Relaxed structures: P63/mmc C(0001) on P21/c Ba2TiO4(001)

18 cells of C(0001) on 2 of Ba2TiO4(001), with [11-20] along [010]; the film is strained by +3.9% and −4.5% in the plane and −0.1% along its normal. The learned potential PET-MAD placed the film on the substrate, for up to three pairs of terminations. DFT then relaxed up to 6 Å on each side of the interface, with the rest of the substrate held and the rest of the film rigid, and the same atoms of each slab alone.

The strained slab of P63/mmc C(0001) alone (C144), relaxed in r2SCAN+rVV10:
144
Lattice="0 7.6536 0 -12.191 0 0 0 0 25.6" pbc="T T F"
C -5.597 2.426 7.425
C -4.201 2.428 7.373
C -5.599 4.979 7.425
C -4.203 4.978 7.373
C -5.597 7.53 7.425
C -4.2 7.529 7.373
C -6.267 1.151 7.547
C -3.527 1.152 7.45
C -6.265 3.702 7.547
C -3.525 3.704 7.451
C -6.266 6.255 7.547
C -3.526 6.253 7.45
C -2.167 1.153 7.771
C -2.166 3.704 7.771
C -2.167 6.254 7.771
C -7.614 1.151 7.917
C -7.612 3.703 7.917
C -7.612 6.254 7.918
C -1.516 2.428 7.971
C -1.516 4.979 7.971
C -1.518 7.53 7.971
C -8.262 2.427 8.117
C -8.262 4.978 8.118
C -8.263 7.529 8.118
C -0.171 2.428 8.344
C -0.171 4.981 8.344
C -0.172 7.532 8.344
C -9.62 2.429 8.441
C -9.621 4.979 8.442
C -9.621 7.53 8.441
C -11.692 1.153 8.469
C -10.296 1.153 8.522
C -11.694 3.704 8.469
C -10.297 3.704 8.521
C -11.693 6.257 8.47
C -10.297 6.255 8.522
C -5.604 1.158 10.931
C -4.212 1.159 10.879
C -5.607 3.711 10.93
C -4.215 3.709 10.877
C -5.602 6.263 10.929
C -4.21 6.258 10.878
C -6.27 2.434 11.05
C -3.541 2.435 10.956
C -6.27 4.989 11.049
C -3.538 4.982 10.955
C -6.272 7.537 11.05
C -3.543 7.536 10.955
C -2.183 2.432 11.261
C -2.18 4.986 11.261
C -2.184 7.535 11.261
C -1.532 1.156 11.445
C -7.619 2.434 11.394
C -1.533 3.708 11.444
C -7.618 4.984 11.394
C -1.53 6.261 11.443
C -7.621 7.538 11.395
C -8.274 1.16 11.571
C -8.273 3.709 11.571
C -8.27 6.26 11.57
C -9.64 1.159 11.84
C -0.177 1.157 11.763
C -9.639 3.71 11.839
C -0.179 3.709 11.762
C -9.635 6.261 11.839
C -0.176 6.259 11.763
C -11.702 2.433 11.863
C -10.311 2.435 11.904
C -11.699 4.983 11.864
C -10.308 4.986 11.903
C -11.7 7.535 11.863
C -10.309 7.535 11.903
C -11.393 1.168 15.019
C -10.021 1.168 15.019
C -7.329 1.168 15.019
C -5.957 1.168 15.019
C -3.265 1.168 15.019
C -1.894 1.168 15.019
C -12.053 2.444 15.019
C -9.361 2.444 15.019
C -7.989 2.444 15.019
C -5.297 2.444 15.019
C -3.925 2.444 15.019
C -1.234 2.444 15.019
C -11.393 3.719 15.019
C -10.021 3.719 15.019
C -7.329 3.719 15.019
C -5.957 3.719 15.019
C -3.265 3.719 15.019
C -1.894 3.719 15.019
C -12.053 4.995 15.019
C -9.361 4.995 15.019
C -7.989 4.995 15.019
C -5.297 4.995 15.019
C -3.925 4.995 15.019
C -1.234 4.995 15.019
C -11.393 6.27 15.019
C -10.021 6.27 15.019
C -7.329 6.27 15.019
C -5.957 6.27 15.019
C -3.265 6.27 15.019
C -1.894 6.27 15.019
C -12.053 7.546 15.019
C -9.361 7.546 15.019
C -7.989 7.546 15.019
C -5.297 7.546 15.019
C -3.925 7.546 15.019
C -1.234 7.546 15.019
C -11.6 1.159 18.595
C -8.908 1.159 18.595
C -7.536 1.159 18.595
C -4.845 1.159 18.595
C -3.473 1.159 18.595
C -0.781 1.159 18.595
C -10.94 2.434 18.595
C -9.568 2.434 18.595
C -6.876 2.434 18.595
C -5.504 2.434 18.595
C -2.813 2.434 18.595
C -1.441 2.434 18.595
C -11.6 3.71 18.595
C -8.908 3.71 18.595
C -7.536 3.71 18.595
C -4.845 3.71 18.595
C -3.473 3.71 18.595
C -0.781 3.71 18.595
C -10.94 4.986 18.595
C -9.568 4.986 18.595
C -6.876 4.986 18.595
C -5.504 4.986 18.595
C -2.813 4.986 18.595
C -1.441 4.986 18.595
C -11.6 6.261 18.595
C -8.908 6.261 18.595
C -7.536 6.261 18.595
C -4.845 6.261 18.595
C -3.473 6.261 18.595
C -0.781 6.261 18.595
C -10.94 7.537 18.595
C -9.568 7.537 18.595
C -6.876 7.537 18.595
C -5.504 7.537 18.595
C -2.813 7.537 18.595
C -1.441 7.537 18.595
